Relaxed structures from a DFT study of these cases:
- a 2-atom Ir cluster on TiN(111), with a full layer of O in the places of the next N
- a single Ir adatom on TiN(111), with a full layer of O in the places of the next N
- a 3-atom Ir cluster on TiN(111), with a full layer of O in the places of the next N
- a 4-atom Ir cluster on TiN(111), with a full layer of O in the places of the next N
- a 5-atom Ir cluster on TiN(111), with a full layer of O in the places of the next N
- a 6-atom Ir cluster on TiN(111), with a full layer of O in the places of the next N

They can include metastable forms and reference structures, such as a clean host or a free molecule. Learned potentials proposed many of the starting structures, and made any amorphous part.

A slab (IrN36O24Ti48), relaxed in r2SCAN+rVV10 with the first 48 atoms held:
109
Lattice="10.3475 0 0 -5.1737 8.9612 0 0 0 27.7" pbc="T T F"
O 1.725 0 2
O 6.898 0 2
O -0.862 1.494 2
O 4.311 1.494 2
O 1.725 2.987 2
O 6.898 2.987 2
O -0.862 4.481 2
O 4.311 4.481 2
O -3.449 5.974 2
O 1.725 5.974 2
O -0.862 7.468 2
O 4.311 7.468 2
Ti 3.449 0 2.95
Ti 8.623 0 2.95
Ti 0.862 1.494 2.95
Ti 6.036 1.494 2.95
Ti -1.725 2.987 2.95
Ti 3.449 2.987 2.95
Ti 0.862 4.481 2.95
Ti 6.036 4.481 2.95
Ti -1.725 5.974 2.95
Ti 3.449 5.974 2.95
Ti -4.312 7.468 2.95
Ti 0.862 7.468 2.95
N 0 0 4.17
N 5.174 0 4.17
N 2.587 1.494 4.17
N 7.761 1.494 4.17
N 0 2.987 4.17
N 5.174 2.987 4.17
N -2.587 4.481 4.17
N 2.587 4.481 4.17
N 0 5.974 4.17
N 5.174 5.974 4.17
N -2.587 7.468 4.17
N 2.587 7.468 4.17
Ti 1.725 0 5.389
Ti 6.898 0 5.389
Ti -0.862 1.494 5.389
Ti 4.311 1.494 5.389
Ti 1.725 2.987 5.389
Ti 6.898 2.987 5.389
Ti -0.862 4.481 5.389
Ti 4.311 4.481 5.389
Ti -3.449 5.974 5.389
Ti 1.725 5.974 5.389
Ti -0.862 7.468 5.389
Ti 4.311 7.468 5.389
N 0.855 1.493 6.614
N 6.047 1.481 6.611
N -1.719 2.981 6.609
N 3.447 2.981 6.596
N 0.861 4.487 6.606
N 6.032 4.476 6.585
N -1.719 5.983 6.609
N 3.438 5.978 6.614
N 0.871 7.469 6.618
N 6.025 7.482 6.595
N -1.716 8.959 6.597
N 3.442 8.954 6.617
Ti 10.318 0.003 7.843
Ti 2.603 1.484 7.788
Ti 7.783 1.488 7.834
Ti 0.008 3.012 7.818
Ti 5.176 2.982 7.77
Ti 2.573 4.442 7.796
Ti 7.743 4.48 7.763
Ti 0.008 5.977 7.825
Ti 5.201 5.973 7.755
Ti -2.611 7.49 7.772
Ti -0.008 8.949 7.82
Ti 2.579 7.474 7.882
N 1.72 0.006 9.036
N 4.305 1.5 9.036
N 6.903 2.998 9.022
N 4.345 4.425 8.997
N -0.854 4.494 9.04
N 6.89 5.979 9.003
N -0.859 7.481 9.05
N 9.476 1.5 9.072
N 1.728 3.012 9.075
N 1.703 5.95 9.054
N 4.309 7.483 9.08
N 1.731 8.946 9.122
Ti 3.562 5.907 10.114
Ti 0.848 1.531 10.239
Ti 6.029 1.491 10.249
Ti -1.751 5.991 10.219
Ti 3.442 2.93 10.315
Ti -1.661 3.026 10.289
Ti 6.061 4.438 10.304
Ti 5.993 7.47 10.287
Ti -1.759 8.927 10.304
Ti 8.584 0.048 10.489
Ti 0.956 4.622 10.483
Ti 0.926 7.532 10.49
O 5.068 0.073 11.224
O 2.583 1.468 11.21
O 7.735 1.642 11.212
O 0.023 3.041 11.225
O 5.18 3.01 11.207
O -2.592 4.497 11.186
O 5.287 5.932 11.186
O -0.169 5.993 11.239
O -2.614 7.472 11.196
O -5.168 8.951 11.24
O 2.66 4.293 11.418
O 2.265 8.22 11.843
Ir 2.423 6.288 12.002

A slab (IrN36O24Ti48, net moment 1.8 μB), relaxed in r2SCAN+rVV10 with the first 48 atoms held:
109
Lattice="10.3475 0 0 -5.1737 8.9612 0 0 0 27.7" pbc="T T F"
O 1.725 0 2
O 6.898 0 2
O -0.862 1.494 2
O 4.311 1.494 2
O 1.725 2.987 2
O 6.898 2.987 2
O -0.862 4.481 2
O 4.311 4.481 2
O -3.449 5.974 2
O 1.725 5.974 2
O -0.862 7.468 2
O 4.311 7.468 2
Ti 3.449 0 2.95
Ti 8.623 0 2.95
Ti 0.862 1.494 2.95
Ti 6.036 1.494 2.95
Ti -1.725 2.987 2.95
Ti 3.449 2.987 2.95
Ti 0.862 4.481 2.95
Ti 6.036 4.481 2.95
Ti -1.725 5.974 2.95
Ti 3.449 5.974 2.95
Ti -4.312 7.468 2.95
Ti 0.862 7.468 2.95
N 0 0 4.17
N 5.174 0 4.17
N 2.587 1.494 4.17
N 7.761 1.494 4.17
N 0 2.987 4.17
N 5.174 2.987 4.17
N -2.587 4.481 4.17
N 2.587 4.481 4.17
N 0 5.974 4.17
N 5.174 5.974 4.17
N -2.587 7.468 4.17
N 2.587 7.468 4.17
Ti 1.725 0 5.389
Ti 6.898 0 5.389
Ti -0.862 1.494 5.389
Ti 4.311 1.494 5.389
Ti 1.725 2.987 5.389
Ti 6.898 2.987 5.389
Ti -0.862 4.481 5.389
Ti 4.311 4.481 5.389
Ti -3.449 5.974 5.389
Ti 1.725 5.974 5.389
Ti -0.862 7.468 5.389
Ti 4.311 7.468 5.389
N 3.45 0 6.609
N 8.623 0 6.604
N 0.865 1.495 6.606
N 6.034 1.495 6.607
N -1.725 2.99 6.606
N 3.449 2.987 6.612
N 0.862 4.48 6.609
N 6.035 4.481 6.609
N -1.725 5.974 6.612
N 3.449 5.971 6.607
N -4.309 7.466 6.606
N 0.86 7.466 6.606
Ti 0.004 0 7.803
Ti 5.177 0 7.817
Ti 2.58 1.491 7.826
Ti 7.758 1.497 7.803
Ti -0.002 2.984 7.816
Ti 5.179 2.982 7.826
Ti 2.588 4.487 7.826
Ti 7.762 4.473 7.826
Ti 0.005 5.979 7.826
Ti 5.172 5.977 7.817
Ti -2.594 7.469 7.826
Ti 2.585 7.464 7.803
N 6.895 0 9.045
N -0.861 1.497 9.045
N 4.313 7.465 9.045
N 1.726 0 9.06
N 4.308 1.493 9.061
N 1.725 2.99 9.061
N 6.898 2.989 9.06
N -0.86 4.483 9.061
N 4.314 4.478 9.061
N -3.448 5.971 9.061
N 1.724 5.973 9.061
N -0.866 7.469 9.061
Ti 8.623 0 10.18
Ti 3.484 0.001 10.31
Ti 0.886 1.49 10.29
Ti 6.029 1.516 10.29
Ti 3.45 2.988 10.303
Ti 8.608 3.006 10.29
Ti 0.846 4.452 10.31
Ti 6.019 4.511 10.31
Ti -1.724 5.976 10.302
Ti 3.434 5.957 10.289
Ti 0.855 7.446 10.289
Ti -4.288 7.473 10.289
O 5.198 0 11.239
O 2.595 1.491 11.233
O -0.013 2.965 11.239
O 5.172 2.996 11.233
O 2.58 4.474 11.233
O 7.754 4.487 11.233
O -0.002 5.965 11.233
O 5.162 5.995 11.239
O -2.579 7.471 11.233
O 0.043 0.001 11.305
O 7.74 1.531 11.305
O 2.565 7.431 11.306
Ir 3.45 8.959 12.618

A slab (IrN36O24Ti48, net moment 1.8 μB), relaxed in r2SCAN+rVV10 with the first 48 atoms held:
109
Lattice="10.3475 0 0 -5.1737 8.9612 0 0 0 27.7" pbc="T T F"
O 1.725 0 2
O 6.898 0 2
O -0.862 1.494 2
O 4.311 1.494 2
O 1.725 2.987 2
O 6.898 2.987 2
O -0.862 4.481 2
O 4.311 4.481 2
O -3.449 5.974 2
O 1.725 5.974 2
O -0.862 7.468 2
O 4.311 7.468 2
Ti 3.449 0 2.95
Ti 8.623 0 2.95
Ti 0.862 1.494 2.95
Ti 6.036 1.494 2.95
Ti -1.725 2.987 2.95
Ti 3.449 2.987 2.95
Ti 0.862 4.481 2.95
Ti 6.036 4.481 2.95
Ti -1.725 5.974 2.95
Ti 3.449 5.974 2.95
Ti -4.312 7.468 2.95
Ti 0.862 7.468 2.95
N 0 0 4.17
N 5.174 0 4.17
N 2.587 1.494 4.17
N 7.761 1.494 4.17
N 0 2.987 4.17
N 5.174 2.987 4.17
N -2.587 4.481 4.17
N 2.587 4.481 4.17
N 0 5.974 4.17
N 5.174 5.974 4.17
N -2.587 7.468 4.17
N 2.587 7.468 4.17
Ti 1.725 0 5.389
Ti 6.898 0 5.389
Ti -0.862 1.494 5.389
Ti 4.311 1.494 5.389
Ti 1.725 2.987 5.389
Ti 6.898 2.987 5.389
Ti -0.862 4.481 5.389
Ti 4.311 4.481 5.389
Ti -3.449 5.974 5.389
Ti 1.725 5.974 5.389
Ti -0.862 7.468 5.389
Ti 4.311 7.468 5.389
N 3.447 0.001 6.607
N 8.625 0.002 6.606
N 0.862 1.494 6.613
N 6.036 1.496 6.606
N -1.725 2.987 6.609
N 3.449 2.988 6.609
N 0.862 4.478 6.607
N 6.036 4.481 6.613
N -1.727 5.973 6.607
N 3.451 5.973 6.607
N -4.311 7.468 6.609
N 0.862 7.468 6.603
Ti 5.173 0.003 7.802
Ti 2.593 1.489 7.826
Ti 7.759 1.491 7.818
Ti 0.001 2.994 7.826
Ti 5.175 2.979 7.827
Ti -2.581 4.485 7.826
Ti 2.586 4.483 7.818
Ti -0.002 5.972 7.803
Ti 5.166 5.977 7.825
Ti -2.585 7.468 7.817
Ti 2.589 7.468 7.802
Ti 5.166 8.959 7.827
N 6.9 0.003 9.046
N 1.726 5.972 9.045
N -0.865 7.468 9.045
N -0.862 1.497 9.061
N 4.311 1.496 9.06
N 1.728 2.985 9.062
N 6.901 2.99 9.061
N -0.863 4.48 9.061
N 4.312 4.477 9.061
N 6.895 5.976 9.062
N 4.314 7.468 9.06
N -3.453 8.96 9.061
Ti 0.862 7.468 10.183
Ti 3.443 0.024 10.286
Ti 0.864 1.494 10.301
Ti 6.019 1.512 10.288
Ti 3.431 3.019 10.316
Ti 8.604 2.955 10.313
Ti 0.845 4.463 10.29
Ti 6.036 4.482 10.3
Ti -1.731 5.951 10.291
Ti 3.473 5.98 10.287
Ti -4.274 7.468 10.317
Ti 3.474 8.957 10.287
O 2.585 1.504 11.233
O 7.748 1.472 11.24
O -0.007 2.983 11.233
O 5.166 2.994 11.233
O 2.574 4.503 11.24
O 7.76 4.473 11.233
O 5.183 5.978 11.233
O -2.562 7.468 11.24
O -5.164 8.958 11.233
O 5.151 0.038 11.307
O -0.02 5.94 11.306
O 2.632 7.467 11.307
Ir 0.873 7.478 12.617

A slab (IrN36O24Ti48, net moment 1.6 μB), relaxed in RPBE with the first 48 atoms held:
109
Lattice="10.3475 0 0 -5.1737 8.9612 0 0 0 27.7" pbc="T T F"
O 1.725 0 2
O 6.898 0 2
O -0.862 1.494 2
O 4.311 1.494 2
O 1.725 2.987 2
O 6.898 2.987 2
O -0.862 4.481 2
O 4.311 4.481 2
O -3.449 5.974 2
O 1.725 5.974 2
O -0.862 7.468 2
O 4.311 7.468 2
Ti 3.449 0 2.95
Ti 8.623 0 2.95
Ti 0.862 1.494 2.95
Ti 6.036 1.494 2.95
Ti -1.725 2.987 2.95
Ti 3.449 2.987 2.95
Ti 0.862 4.481 2.95
Ti 6.036 4.481 2.95
Ti -1.725 5.974 2.95
Ti 3.449 5.974 2.95
Ti -4.312 7.468 2.95
Ti 0.862 7.468 2.95
N 0 0 4.17
N 5.174 0 4.17
N 2.587 1.494 4.17
N 7.761 1.494 4.17
N 0 2.987 4.17
N 5.174 2.987 4.17
N -2.587 4.481 4.17
N 2.587 4.481 4.17
N 0 5.974 4.17
N 5.174 5.974 4.17
N -2.587 7.468 4.17
N 2.587 7.468 4.17
Ti 1.725 0 5.389
Ti 6.898 0 5.389
Ti -0.862 1.494 5.389
Ti 4.311 1.494 5.389
Ti 1.725 2.987 5.389
Ti 6.898 2.987 5.389
Ti -0.862 4.481 5.389
Ti 4.311 4.481 5.389
Ti -3.449 5.974 5.389
Ti 1.725 5.974 5.389
Ti -0.862 7.468 5.389
Ti 4.311 7.468 5.389
N 3.45 0 6.642
N 8.623 0 6.636
N 0.864 1.494 6.639
N 6.035 1.495 6.639
N -1.725 2.989 6.639
N 3.449 2.987 6.646
N 0.862 4.48 6.642
N 6.035 4.482 6.642
N -1.724 5.974 6.646
N 3.449 5.973 6.639
N -4.31 7.467 6.639
N 0.861 7.467 6.639
Ti 0.002 0 7.86
Ti 5.176 0 7.873
Ti 2.579 1.491 7.881
Ti 7.76 1.495 7.86
Ti -0.001 2.985 7.873
Ti 5.18 2.981 7.881
Ti 2.589 4.489 7.881
Ti 7.763 4.473 7.881
Ti 0.006 5.98 7.881
Ti 5.173 5.976 7.873
Ti -2.595 7.47 7.881
Ti 2.586 7.466 7.861
N 1.727 0 9.135
N 6.896 0 9.121
N -0.861 1.496 9.121
N 4.309 1.494 9.135
N 1.725 2.989 9.135
N 6.897 2.989 9.135
N -0.861 4.482 9.135
N 4.313 4.479 9.135
N -3.448 5.972 9.135
N 1.723 5.972 9.135
N -0.864 7.468 9.135
N 4.313 7.465 9.121
Ti 8.623 0 10.274
Ti 3.485 0 10.406
Ti 0.885 1.488 10.384
Ti 6.031 1.516 10.383
Ti 3.45 2.988 10.393
Ti 8.607 3.004 10.384
Ti 0.845 4.451 10.406
Ti 6.019 4.512 10.406
Ti -1.724 5.975 10.393
Ti 3.433 5.958 10.383
Ti 0.857 7.446 10.383
Ti -4.289 7.474 10.383
O 0.048 0 11.449
O 5.193 0 11.366
O 2.597 1.492 11.36
O 7.737 1.535 11.449
O -0.01 2.97 11.366
O 5.171 2.997 11.36
O 2.58 4.473 11.36
O 7.754 4.488 11.36
O -0.003 5.965 11.36
O 5.164 5.991 11.366
O 2.563 7.426 11.449
O -2.577 7.47 11.36
Ir 3.449 8.96 12.753

A slab (IrN36O24Ti48, net moment 1.1 μB), relaxed in PBEsol with the first 48 atoms held:
109
Lattice="10.3475 0 0 -5.1737 8.9612 0 0 0 27.7" pbc="T T F"
O 1.725 0 2
O 6.898 0 2
O -0.862 1.494 2
O 4.311 1.494 2
O 1.725 2.987 2
O 6.898 2.987 2
O -0.862 4.481 2
O 4.311 4.481 2
O -3.449 5.974 2
O 1.725 5.974 2
O -0.862 7.468 2
O 4.311 7.468 2
Ti 3.449 0 2.95
Ti 8.623 0 2.95
Ti 0.862 1.494 2.95
Ti 6.036 1.494 2.95
Ti -1.725 2.987 2.95
Ti 3.449 2.987 2.95
Ti 0.862 4.481 2.95
Ti 6.036 4.481 2.95
Ti -1.725 5.974 2.95
Ti 3.449 5.974 2.95
Ti -4.312 7.468 2.95
Ti 0.862 7.468 2.95
N 0 0 4.17
N 5.174 0 4.17
N 2.587 1.494 4.17
N 7.761 1.494 4.17
N 0 2.987 4.17
N 5.174 2.987 4.17
N -2.587 4.481 4.17
N 2.587 4.481 4.17
N 0 5.974 4.17
N 5.174 5.974 4.17
N -2.587 7.468 4.17
N 2.587 7.468 4.17
Ti 1.725 0 5.389
Ti 6.898 0 5.389
Ti -0.862 1.494 5.389
Ti 4.311 1.494 5.389
Ti 1.725 2.987 5.389
Ti 6.898 2.987 5.389
Ti -0.862 4.481 5.389
Ti 4.311 4.481 5.389
Ti -3.449 5.974 5.389
Ti 1.725 5.974 5.389
Ti -0.862 7.468 5.389
Ti 4.311 7.468 5.389
N 3.45 0 6.595
N 8.623 0 6.591
N 0.864 1.495 6.592
N 6.034 1.494 6.592
N -1.724 2.989 6.592
N 3.449 2.987 6.6
N 0.862 4.48 6.595
N 6.036 4.481 6.595
N -1.724 5.974 6.599
N 3.45 5.972 6.592
N -4.31 7.466 6.592
N 0.86 7.467 6.592
Ti 0.009 0 7.779
Ti 5.176 0 7.796
Ti 2.577 1.492 7.8
Ti 7.756 1.501 7.779
Ti -0.002 2.985 7.796
Ti 5.18 2.98 7.8
Ti 2.59 4.49 7.8
Ti 7.764 4.472 7.8
Ti 0.006 5.982 7.8
Ti 5.172 5.977 7.796
Ti -2.596 7.469 7.8
Ti 2.583 7.46 7.779
N 1.728 0 9.025
N 6.893 0 9.012
N -0.86 1.498 9.012
N 4.311 1.494 9.026
N 1.725 2.987 9.026
N 6.896 2.991 9.025
N -0.863 4.481 9.026
N 4.311 4.48 9.026
N -3.449 5.974 9.026
N 1.723 5.971 9.026
N -0.863 7.467 9.026
N 4.314 7.464 9.012
Ti 8.623 0 10.114
Ti 3.486 0 10.263
Ti 0.888 1.483 10.255
Ti 6.034 1.522 10.255
Ti 3.45 2.988 10.252
Ti 8.6 3.003 10.255
Ti 0.844 4.449 10.263
Ti 6.018 4.513 10.263
Ti -1.725 5.975 10.252
Ti 3.427 5.958 10.254
Ti 0.859 7.44 10.255
Ti -4.286 7.48 10.255
O 5.195 0.001 11.192
O 2.601 1.492 11.19
O -0.011 2.969 11.192
O 5.169 3 11.19
O 2.578 4.47 11.19
O 7.752 4.491 11.19
O -0.005 5.961 11.19
O 5.163 5.993 11.193
O -2.573 7.47 11.19
O 0.073 0.001 11.29
O 7.725 1.555 11.289
O 2.55 7.404 11.292
Ir 3.451 8.952 12.454

A slab (Ir2N36O24Ti48, net moment 2.9 μB), relaxed in r2SCAN+rVV10 with the first 48 atoms held:
110
Lattice="10.3475 0 0 -5.1737 8.9612 0 0 0 27.7" pbc="T T F"
O 1.725 0 2
O 6.898 0 2
O -0.862 1.494 2
O 4.311 1.494 2
O 1.725 2.987 2
O 6.898 2.987 2
O -0.862 4.481 2
O 4.311 4.481 2
O -3.449 5.974 2
O 1.725 5.974 2
O -0.862 7.468 2
O 4.311 7.468 2
Ti 3.449 0 2.95
Ti 8.623 0 2.95
Ti 0.862 1.494 2.95
Ti 6.036 1.494 2.95
Ti -1.725 2.987 2.95
Ti 3.449 2.987 2.95
Ti 0.862 4.481 2.95
Ti 6.036 4.481 2.95
Ti -1.725 5.974 2.95
Ti 3.449 5.974 2.95
Ti -4.312 7.468 2.95
Ti 0.862 7.468 2.95
N 0 0 4.17
N 5.174 0 4.17
N 2.587 1.494 4.17
N 7.761 1.494 4.17
N 0 2.987 4.17
N 5.174 2.987 4.17
N -2.587 4.481 4.17
N 2.587 4.481 4.17
N 0 5.974 4.17
N 5.174 5.974 4.17
N -2.587 7.468 4.17
N 2.587 7.468 4.17
Ti 1.725 0 5.389
Ti 6.898 0 5.389
Ti -0.862 1.494 5.389
Ti 4.311 1.494 5.389
Ti 1.725 2.987 5.389
Ti 6.898 2.987 5.389
Ti -0.862 4.481 5.389
Ti 4.311 4.481 5.389
Ti -3.449 5.974 5.389
Ti 1.725 5.974 5.389
Ti -0.862 7.468 5.389
Ti 4.311 7.468 5.389
N 3.453 0.01 6.597
N 0.871 1.505 6.6
N 6.034 1.502 6.609
N 3.458 2.999 6.622
N 8.614 2.993 6.598
N 0.871 4.483 6.612
N 6.022 4.483 6.623
N -1.735 5.975 6.603
N 3.457 5.965 6.623
N 0.872 7.458 6.599
N 6.031 7.46 6.612
N 3.456 8.952 6.597
Ti 0.011 0.017 7.783
Ti 2.598 1.502 7.826
Ti 7.777 1.482 7.78
Ti -0.019 2.993 7.788
Ti 7.748 4.483 7.828
Ti -0.012 5.979 7.787
Ti -2.581 7.49 7.792
Ti 2.594 7.464 7.832
Ti 0.011 8.944 7.778
Ti 5.181 2.987 7.851
Ti 2.589 4.48 7.854
Ti 5.179 5.977 7.865
N 1.747 0.038 9.018
N -0.859 1.499 9.027
N 1.729 2.986 9.049
N -0.893 4.482 9.023
N -0.86 7.471 9.03
N 1.742 8.931 9.012
N 4.31 1.505 9.055
N 6.892 2.998 9.063
N 1.739 5.976 9.067
N 6.893 5.967 9.066
N 4.305 7.456 9.064
N 4.32 4.479 9.195
Ti 6.104 1.395 10.178
Ti 0.765 4.488 10.239
Ti -4.244 7.578 10.21
Ti 3.492 0.028 10.282
Ti 8.673 0.005 10.263
Ti 0.874 1.541 10.267
Ti 8.588 2.973 10.286
Ti -1.767 5.995 10.268
Ti 0.856 7.436 10.287
Ti 3.471 3.034 10.503
Ti 5.988 4.485 10.527
Ti 3.447 5.948 10.544
O 0.008 0.034 11.206
O 2.588 1.475 11.239
O 7.789 1.472 11.199
O -0.031 2.981 11.2
O -2.559 4.473 11.24
O 2.374 4.453 11.196
O -0.029 5.983 11.204
O -2.558 7.498 11.201
O 0.011 8.923 11.199
O 5.293 2.701 11.305
O 5.297 6.207 11.254
O 2.554 7.551 11.253
Ir 4.699 3.97 12.696
Ir 3.984 6.115 13.026

A slab (Ir2N36O24Ti48, net moment 2.9 μB), relaxed in r2SCAN+rVV10 with the first 48 atoms held:
110
Lattice="10.3475 0 0 -5.1737 8.9612 0 0 0 27.7" pbc="T T F"
O 1.725 0 2
O 6.898 0 2
O -0.862 1.494 2
O 4.311 1.494 2
O 1.725 2.987 2
O 6.898 2.987 2
O -0.862 4.481 2
O 4.311 4.481 2
O -3.449 5.974 2
O 1.725 5.974 2
O -0.862 7.468 2
O 4.311 7.468 2
Ti 3.449 0 2.95
Ti 8.623 0 2.95
Ti 0.862 1.494 2.95
Ti 6.036 1.494 2.95
Ti -1.725 2.987 2.95
Ti 3.449 2.987 2.95
Ti 0.862 4.481 2.95
Ti 6.036 4.481 2.95
Ti -1.725 5.974 2.95
Ti 3.449 5.974 2.95
Ti -4.312 7.468 2.95
Ti 0.862 7.468 2.95
N 0 0 4.17
N 5.174 0 4.17
N 2.587 1.494 4.17
N 7.761 1.494 4.17
N 0 2.987 4.17
N 5.174 2.987 4.17
N -2.587 4.481 4.17
N 2.587 4.481 4.17
N 0 5.974 4.17
N 5.174 5.974 4.17
N -2.587 7.468 4.17
N 2.587 7.468 4.17
Ti 1.725 0 5.389
Ti 6.898 0 5.389
Ti -0.862 1.494 5.389
Ti 4.311 1.494 5.389
Ti 1.725 2.987 5.389
Ti 6.898 2.987 5.389
Ti -0.862 4.481 5.389
Ti 4.311 4.481 5.389
Ti -3.449 5.974 5.389
Ti 1.725 5.974 5.389
Ti -0.862 7.468 5.389
Ti 4.311 7.468 5.389
N 3.453 0.007 6.595
N 0.871 1.504 6.596
N 6.034 1.498 6.605
N 3.457 2.997 6.621
N 8.613 2.991 6.597
N 0.871 4.481 6.611
N 6.021 4.48 6.622
N -1.737 5.971 6.599
N 3.455 5.964 6.62
N 0.872 7.455 6.598
N 6.031 7.458 6.61
N 3.454 8.949 6.596
Ti 0.009 0.018 7.773
Ti 2.592 1.495 7.816
Ti 7.772 1.479 7.774
Ti -0.015 2.983 7.781
Ti 5.183 2.975 7.839
Ti 7.747 4.48 7.823
Ti -0.018 5.974 7.776
Ti -2.578 7.48 7.784
Ti 2.597 7.455 7.83
Ti 0.008 8.943 7.772
Ti 2.59 4.479 7.85
Ti 5.171 5.97 7.864
N 1.745 0.035 9.015
N -0.859 1.496 9.027
N -0.895 4.48 9.019
N -0.863 7.465 9.029
N 1.74 8.929 9.008
N 4.306 1.5 9.052
N 1.729 2.982 9.052
N 6.888 2.997 9.064
N 1.737 5.972 9.067
N 6.894 5.962 9.065
N 4.305 7.455 9.062
N 4.315 4.483 9.194
Ti 6.102 1.389 10.18
Ti 0.762 4.481 10.226
Ti -4.257 7.568 10.191
Ti 3.494 8.954 10.248
Ti 3.489 0.02 10.282
Ti 0.867 1.536 10.28
Ti 8.58 2.962 10.277
Ti -1.777 5.989 10.28
Ti 0.847 7.425 10.267
Ti 3.463 3.025 10.473
Ti 5.988 4.475 10.502
Ti 3.446 5.937 10.603
O 0.008 0.034 11.203
O 2.585 1.468 11.236
O 7.787 1.468 11.196
O -0.031 2.977 11.198
O -2.555 4.471 11.237
O 2.369 4.455 11.199
O -0.032 5.978 11.199
O -2.559 7.495 11.198
O 2.555 7.542 11.244
O 0.009 8.918 11.194
O 5.282 2.69 11.3
O 5.3 6.205 11.254
Ir 4.707 3.964 12.681
Ir 4.021 6.11 13.071

A slab (Ir2N36O24Ti48, net moment 3.9 μB), relaxed in r2SCAN+rVV10 with the first 48 atoms held:
110
Lattice="10.3475 0 0 -5.1737 8.9612 0 0 0 27.7" pbc="T T F"
O 1.725 0 2
O 6.898 0 2
O -0.862 1.494 2
O 4.311 1.494 2
O 1.725 2.987 2
O 6.898 2.987 2
O -0.862 4.481 2
O 4.311 4.481 2
O -3.449 5.974 2
O 1.725 5.974 2
O -0.862 7.468 2
O 4.311 7.468 2
Ti 3.449 0 2.95
Ti 8.623 0 2.95
Ti 0.862 1.494 2.95
Ti 6.036 1.494 2.95
Ti -1.725 2.987 2.95
Ti 3.449 2.987 2.95
Ti 0.862 4.481 2.95
Ti 6.036 4.481 2.95
Ti -1.725 5.974 2.95
Ti 3.449 5.974 2.95
Ti -4.312 7.468 2.95
Ti 0.862 7.468 2.95
N 0 0 4.17
N 5.174 0 4.17
N 2.587 1.494 4.17
N 7.761 1.494 4.17
N 0 2.987 4.17
N 5.174 2.987 4.17
N -2.587 4.481 4.17
N 2.587 4.481 4.17
N 0 5.974 4.17
N 5.174 5.974 4.17
N -2.587 7.468 4.17
N 2.587 7.468 4.17
Ti 1.725 0 5.389
Ti 6.898 0 5.389
Ti -0.862 1.494 5.389
Ti 4.311 1.494 5.389
Ti 1.725 2.987 5.389
Ti 6.898 2.987 5.389
Ti -0.862 4.481 5.389
Ti 4.311 4.481 5.389
Ti -3.449 5.974 5.389
Ti 1.725 5.974 5.389
Ti -0.862 7.468 5.389
Ti 4.311 7.468 5.389
N 3.453 0.001 6.612
N 8.618 0.003 6.61
N 0.859 1.493 6.596
N 6.037 1.494 6.609
N 3.453 2.986 6.612
N 8.618 2.984 6.61
N 0.861 4.479 6.603
N 6.034 4.479 6.612
N -1.724 5.975 6.598
N 3.45 5.973 6.598
N -4.313 7.47 6.603
N 0.86 7.469 6.612
Ti 0.002 0.01 7.812
Ti 5.183 0.016 7.833
Ti 2.57 1.493 7.795
Ti 7.741 1.493 7.842
Ti 0.002 2.976 7.811
Ti 5.183 2.971 7.833
Ti -2.582 4.488 7.802
Ti 2.587 4.492 7.802
Ti -0.013 5.965 7.812
Ti 5.161 5.983 7.811
Ti -2.586 7.456 7.802
Ti 2.592 7.459 7.803
N 1.721 0.001 9.046
N -0.849 1.494 9.047
N 1.721 2.986 9.047
N -0.858 4.494 9.045
N 4.304 4.489 9.044
N -3.444 5.974 9.049
N 1.73 5.974 9.049
N -0.87 7.459 9.044
N 4.316 7.454 9.045
N 6.884 0.025 9.092
N 4.325 1.494 9.081
N 6.884 2.962 9.093
Ti -1.695 3.03 10.216
Ti 3.478 8.919 10.216
Ti 3.432 0.007 10.256
Ti 0.846 1.494 10.328
Ti 3.432 2.981 10.257
Ti 0.864 4.486 10.291
Ti 6.054 4.491 10.257
Ti -1.721 5.982 10.327
Ti 3.454 5.968 10.326
Ti -4.31 7.464 10.291
Ti 0.881 7.459 10.257
Ti 6.034 1.494 10.584
O 2.577 1.494 11.219
O 0.021 2.988 11.225
O 5.123 3.059 11.225
O -2.589 4.489 11.224
O 2.582 4.488 11.221
O -0.007 5.966 11.221
O 5.167 5.982 11.221
O -2.591 7.46 11.221
O 2.585 7.459 11.224
O -0.049 8.891 11.224
O -5.153 8.96 11.225
O 7.898 1.493 11.303
Ir 6.849 1.501 13.055
Ir 5.161 1.513 14.53
